Relaxed structures from a DFT study of LiNbO3 (R3c); LiNbO3-type structure, in tension along [2-1-10]

They can include metastable forms, forms that only their symmetry keeps from distorting, and reference structures, such as a clean host or a free molecule. Many lattices were held, and may come from another functional.

The crystal (LiNbO3), relaxed in r2SCAN with its tensile strain held at 1% and its other strains free:
{"group": "Cc", "cell": {"a": 8.877, "b": 5.188, "c": 5.49, "beta": 122.74}, "sites": [["Li", "4a", 0.4682, 0.2507, 0.1546], ["Nb", "4a", 0.2514, 0.2515, 0.5], ["O", "4a", 0.0148, 0.1251, 0.3119], ["O", "4a", 0.2095, 0.43, 0.8112], ["O", "4a", 0.3351, 0.0562, 0.3093]]}

The crystal (LiNbO3), relaxed in r2SCAN with its tensile strain held at 2.5% and its other strains free:
{"group": "Cc", "cell": {"a": 8.851, "b": 5.265, "c": 5.482, "beta": 122.87}, "sites": [["Li", "4a", 0.4688, 0.2519, 0.1559], ["Nb", "4a", 0.2535, 0.2537, 0.4996], ["O", "4a", 0.0142, 0.1289, 0.3139], ["O", "4a", 0.2097, 0.4322, 0.8113], ["O", "4a", 0.3328, 0.0572, 0.3064]]}

The crystal (LiNbO3), relaxed in r2SCAN with its tensile strain held at 5% and its other strains free:
{"group": "Cc", "cell": {"a": 8.825, "b": 5.393, "c": 5.467, "beta": 123.03}, "sites": [["Li", "4a", 0.4705, 0.2535, 0.158], ["Nb", "4a", 0.2563, 0.2568, 0.4989], ["O", "4a", 0.0132, 0.1361, 0.3177], ["O", "4a", 0.2103, 0.4362, 0.8114], ["O", "4a", 0.3287, 0.0598, 0.301]]}

The crystal (LiNbO3), relaxed in r2SCAN with its tensile strain held at 7.5% and its other strains free:
{"group": "Cc", "cell": {"a": 8.806, "b": 5.522, "c": 5.454, "beta": 123.11}, "sites": [["Li", "4a", 0.4694, 0.2431, 0.1543], ["Nb", "4a", 0.2585, 0.2599, 0.4985], ["O", "4a", 0.0131, 0.1456, 0.3232], ["O", "4a", 0.2121, 0.4402, 0.8123], ["O", "4a", 0.326, 0.0617, 0.2987]]}

The crystal (LiNbO3), relaxed in r2SCAN with its tensile strain held at 6.25% and its other strains free:
{"group": "Cc", "cell": {"a": 8.816, "b": 5.457, "c": 5.462, "beta": 123.08}, "sites": [["Li", "4a", 0.47, 0.2487, 0.1562], ["Nb", "4a", 0.2573, 0.2584, 0.4985], ["O", "4a", 0.0132, 0.1407, 0.3203], ["O", "4a", 0.2112, 0.438, 0.8122], ["O", "4a", 0.3273, 0.0608, 0.2999]]}

The crystal (LiNbO3), relaxed in r2SCAN with its tensile strain held at 10% and its other strains free:
{"group": "Cc", "cell": {"a": 8.802, "b": 5.65, "c": 5.465, "beta": 123.15}, "sites": [["Li", "4a", 0.4646, 0.2142, 0.141], ["Nb", "4a", 0.2603, 0.264, 0.4987], ["O", "4a", 0.0139, 0.1611, 0.3313], ["O", "4a", 0.216, 0.4438, 0.815], ["O", "4a", 0.3242, 0.0627, 0.301]]}

The crystal (LiNbO3), relaxed in r2SCAN with its tensile strain held at 12.5% and its other strains free:
{"group": "Cc", "cell": {"a": 8.797, "b": 5.778, "c": 5.474, "beta": 123.22}, "sites": [["Li", "4a", 0.4623, 0.1927, 0.1337], ["Nb", "4a", 0.2615, 0.268, 0.4981], ["O", "4a", 0.014, 0.1744, 0.3377], ["O", "4a", 0.2192, 0.4475, 0.8162], ["O", "4a", 0.322, 0.0661, 0.3012]]}

The crystal (LiNbO3), relaxed in r2SCAN with its tensile strain held at 8.69% and its other strains free:
{"group": "Cc", "cell": {"a": 8.806, "b": 5.583, "c": 5.46, "beta": 123.15}, "sites": [["Li", "4a", 0.4673, 0.2301, 0.1483], ["Nb", "4a", 0.2592, 0.2618, 0.4983], ["O", "4a", 0.0135, 0.1527, 0.3269], ["O", "4a", 0.2138, 0.4417, 0.8137], ["O", "4a", 0.3251, 0.0621, 0.2998]]}

The crystal (LiNbO3), relaxed in r2SCAN with its tensile strain held at 8.09% and its other strains free:
{"group": "Cc", "cell": {"a": 8.807, "b": 5.552, "c": 5.458, "beta": 123.15}, "sites": [["Li", "4a", 0.4686, 0.2388, 0.1522], ["Nb", "4a", 0.2587, 0.2608, 0.498], ["O", "4a", 0.0133, 0.1487, 0.3248], ["O", "4a", 0.2129, 0.4408, 0.8131], ["O", "4a", 0.3255, 0.0623, 0.2988]]}

The crystal (LiNbO3), relaxed in PBEsol with its tensile strain held at 1% and its other strains free:
{"group": "Cc", "cell": {"a": 8.876, "b": 5.187, "c": 5.473, "beta": 122.83}, "sites": [["Li", "4a", 0.4685, 0.2508, 0.1562], ["Nb", "4a", 0.2523, 0.2515, 0.5023], ["O", "4a", 0.0143, 0.127, 0.3106], ["O", "4a", 0.2102, 0.4306, 0.8099], ["O", "4a", 0.3337, 0.0547, 0.308]]}

The crystal (LiNbO3), relaxed in PBEsol with its tensile strain held at 2.5% and its other strains free:
{"group": "Cc", "cell": {"a": 8.849, "b": 5.264, "c": 5.462, "beta": 122.92}, "sites": [["Li", "4a", 0.4692, 0.2523, 0.1575], ["Nb", "4a", 0.2543, 0.2536, 0.5019], ["O", "4a", 0.0138, 0.1306, 0.3128], ["O", "4a", 0.2103, 0.4328, 0.81], ["O", "4a", 0.3314, 0.0556, 0.3049]]}

The crystal (LiNbO3), relaxed in PBEsol with its tensile strain held at 5% and its other strains free:
{"group": "Cc", "cell": {"a": 8.822, "b": 5.392, "c": 5.442, "beta": 123.04}, "sites": [["Li", "4a", 0.4708, 0.253, 0.1599], ["Nb", "4a", 0.2569, 0.2567, 0.5008], ["O", "4a", 0.0131, 0.1377, 0.3166], ["O", "4a", 0.2111, 0.4364, 0.8104], ["O", "4a", 0.3271, 0.0577, 0.2993]]}

The crystal (LiNbO3), relaxed in PBEsol with its tensile strain held at 6.25% and its other strains free:
{"group": "Cc", "cell": {"a": 8.813, "b": 5.456, "c": 5.434, "beta": 123.07}, "sites": [["Li", "4a", 0.4702, 0.2482, 0.158], ["Nb", "4a", 0.2579, 0.2581, 0.5006], ["O", "4a", 0.0131, 0.1422, 0.3195], ["O", "4a", 0.212, 0.4385, 0.8107], ["O", "4a", 0.3257, 0.0584, 0.2982]]}

The crystal (LiNbO3), relaxed in PBEsol with its tensile strain held at 10% and its other strains free:
{"group": "Cc", "cell": {"a": 8.81, "b": 5.649, "c": 5.439, "beta": 123.13}, "sites": [["Li", "4a", 0.4644, 0.2112, 0.1416], ["Nb", "4a", 0.2606, 0.2633, 0.5006], ["O", "4a", 0.014, 0.1642, 0.3312], ["O", "4a", 0.218, 0.4446, 0.8147], ["O", "4a", 0.322, 0.0598, 0.2989]]}

The crystal (LiNbO3), relaxed in PBEsol with its tensile strain held at 8.5% and its other strains free:
{"group": "Cc", "cell": {"a": 8.807, "b": 5.572, "c": 5.434, "beta": 123.12}, "sites": [["Li", "4a", 0.467, 0.2286, 0.1488], ["Nb", "4a", 0.2597, 0.2611, 0.5005], ["O", "4a", 0.0136, 0.1542, 0.3263], ["O", "4a", 0.2151, 0.4422, 0.8129], ["O", "4a", 0.3236, 0.059, 0.2985]]}

The crystal (LiNbO3), relaxed in PBEsol with its tensile strain held at 7.96% and its other strains free:
{"group": "Cc", "cell": {"a": 8.807, "b": 5.544, "c": 5.431, "beta": 123.11}, "sites": [["Li", "4a", 0.4685, 0.2351, 0.1525], ["Nb", "4a", 0.2592, 0.2603, 0.5004], ["O", "4a", 0.0133, 0.1505, 0.3243], ["O", "4a", 0.2139, 0.4414, 0.8119], ["O", "4a", 0.324, 0.0589, 0.298]]}

The crystal (LiNbO3), relaxed in PBEsol with its tensile strain held at 7.5% and its other strains free:
{"group": "Cc", "cell": {"a": 8.807, "b": 5.521, "c": 5.432, "beta": 123.1}, "sites": [["Li", "4a", 0.469, 0.2392, 0.1542], ["Nb", "4a", 0.2589, 0.2597, 0.5004], ["O", "4a", 0.0133, 0.1481, 0.3229], ["O", "4a", 0.2134, 0.4405, 0.8116], ["O", "4a", 0.3245, 0.0588, 0.298]]}

The crystal (LiNbO3), relaxed in RPBE with its tensile strain held at 1% and its other strains free:
{"group": "Cc", "cell": {"a": 9.063, "b": 5.303, "c": 5.622, "beta": 122.9}, "sites": [["Li", "4a", 0.4679, 0.2514, 0.1527], ["Nb", "4a", 0.2509, 0.2521, 0.4961], ["O", "4a", 0.0165, 0.1332, 0.3143], ["O", "4a", 0.2127, 0.4359, 0.8134], ["O", "4a", 0.331, 0.0565, 0.3105]]}

The crystal (LiNbO3), relaxed in RPBE with its tensile strain held at 2.5% and its other strains free:
{"group": "Cc", "cell": {"a": 9.03, "b": 5.382, "c": 5.634, "beta": 123.24}, "sites": [["Li", "4a", 0.4689, 0.253, 0.153], ["Nb", "4a", 0.254, 0.2553, 0.496], ["O", "4a", 0.0151, 0.1383, 0.3169], ["O", "4a", 0.2128, 0.4375, 0.8144], ["O", "4a", 0.3282, 0.0596, 0.3068]]}

The crystal (LiNbO3), relaxed in RPBE with its tensile strain held at 5% and its other strains free:
{"group": "Cc", "cell": {"a": 8.994, "b": 5.513, "c": 5.64, "beta": 123.5}, "sites": [["Li", "4a", 0.4678, 0.2454, 0.1491], ["Nb", "4a", 0.2575, 0.2597, 0.496], ["O", "4a", 0.0142, 0.1481, 0.3224], ["O", "4a", 0.2143, 0.4402, 0.8164], ["O", "4a", 0.3253, 0.0642, 0.3032]]}

The crystal (LiNbO3), relaxed in RPBE with its tensile strain held at 7.5% and its other strains free:
{"group": "Cc", "cell": {"a": 8.98, "b": 5.644, "c": 5.661, "beta": 123.61}, "sites": [["Li", "4a", 0.4624, 0.2166, 0.1347], ["Nb", "4a", 0.2601, 0.2653, 0.497], ["O", "4a", 0.0147, 0.1647, 0.3305], ["O", "4a", 0.2185, 0.4423, 0.8197], ["O", "4a", 0.3233, 0.0672, 0.305]]}

The crystal (LiNbO3), relaxed in RPBE with its tensile strain held at 3.75% and its other strains free:
{"group": "Cc", "cell": {"a": 9.009, "b": 5.447, "c": 5.637, "beta": 123.41}, "sites": [["Li", "4a", 0.469, 0.2515, 0.1524], ["Nb", "4a", 0.2559, 0.2575, 0.4959], ["O", "4a", 0.0144, 0.1426, 0.3193], ["O", "4a", 0.2132, 0.4389, 0.815], ["O", "4a", 0.3265, 0.062, 0.3044]]}

The crystal (LiNbO3), relaxed in RPBE with its tensile strain held at 4.37% and its other strains free:
{"group": "Cc", "cell": {"a": 9.001, "b": 5.48, "c": 5.638, "beta": 123.46}, "sites": [["Li", "4a", 0.4685, 0.249, 0.151], ["Nb", "4a", 0.2567, 0.2586, 0.496], ["O", "4a", 0.0143, 0.1451, 0.3207], ["O", "4a", 0.2136, 0.4396, 0.8155], ["O", "4a", 0.3259, 0.063, 0.3038]]}

The crystal (LiNbO3), relaxed in RPBE with its tensile strain held at 6.88% and its other strains free:
{"group": "Cc", "cell": {"a": 8.982, "b": 5.612, "c": 5.654, "beta": 123.58}, "sites": [["Li", "4a", 0.4636, 0.2239, 0.138], ["Nb", "4a", 0.2595, 0.2638, 0.4968], ["O", "4a", 0.0146, 0.1604, 0.3287], ["O", "4a", 0.2174, 0.4418, 0.819], ["O", "4a", 0.3239, 0.0662, 0.3046]]}

The crystal (LiNbO3), relaxed in RPBE with its tensile strain held at 6.25% and its other strains free:
{"group": "Cc", "cell": {"a": 8.985, "b": 5.579, "c": 5.649, "beta": 123.56}, "sites": [["Li", "4a", 0.4651, 0.2321, 0.1421], ["Nb", "4a", 0.2589, 0.2624, 0.4965], ["O", "4a", 0.0144, 0.1557, 0.3264], ["O", "4a", 0.2161, 0.4414, 0.8178], ["O", "4a", 0.3245, 0.0654, 0.3042]]}

The crystal (LiNbO3), relaxed in RPBE with its tensile strain held at 5.92% and its other strains free:
{"group": "Cc", "cell": {"a": 8.988, "b": 5.561, "c": 5.647, "beta": 123.55}, "sites": [["Li", "4a", 0.4659, 0.2352, 0.1437], ["Nb", "4a", 0.2584, 0.2617, 0.4964], ["O", "4a", 0.0144, 0.1538, 0.3253], ["O", "4a", 0.2156, 0.4411, 0.8174], ["O", "4a", 0.3246, 0.0649, 0.3041]]}

The crystal (LiNbO3), relaxed in RPBE with its tensile strain held at 5.46% and its other strains free:
{"group": "Cc", "cell": {"a": 8.991, "b": 5.537, "c": 5.643, "beta": 123.52}, "sites": [["Li", "4a", 0.4668, 0.2401, 0.1464], ["Nb", "4a", 0.2579, 0.2607, 0.4962], ["O", "4a", 0.0143, 0.1509, 0.3239], ["O", "4a", 0.2149, 0.4407, 0.8168], ["O", "4a", 0.325, 0.0644, 0.3038]]}
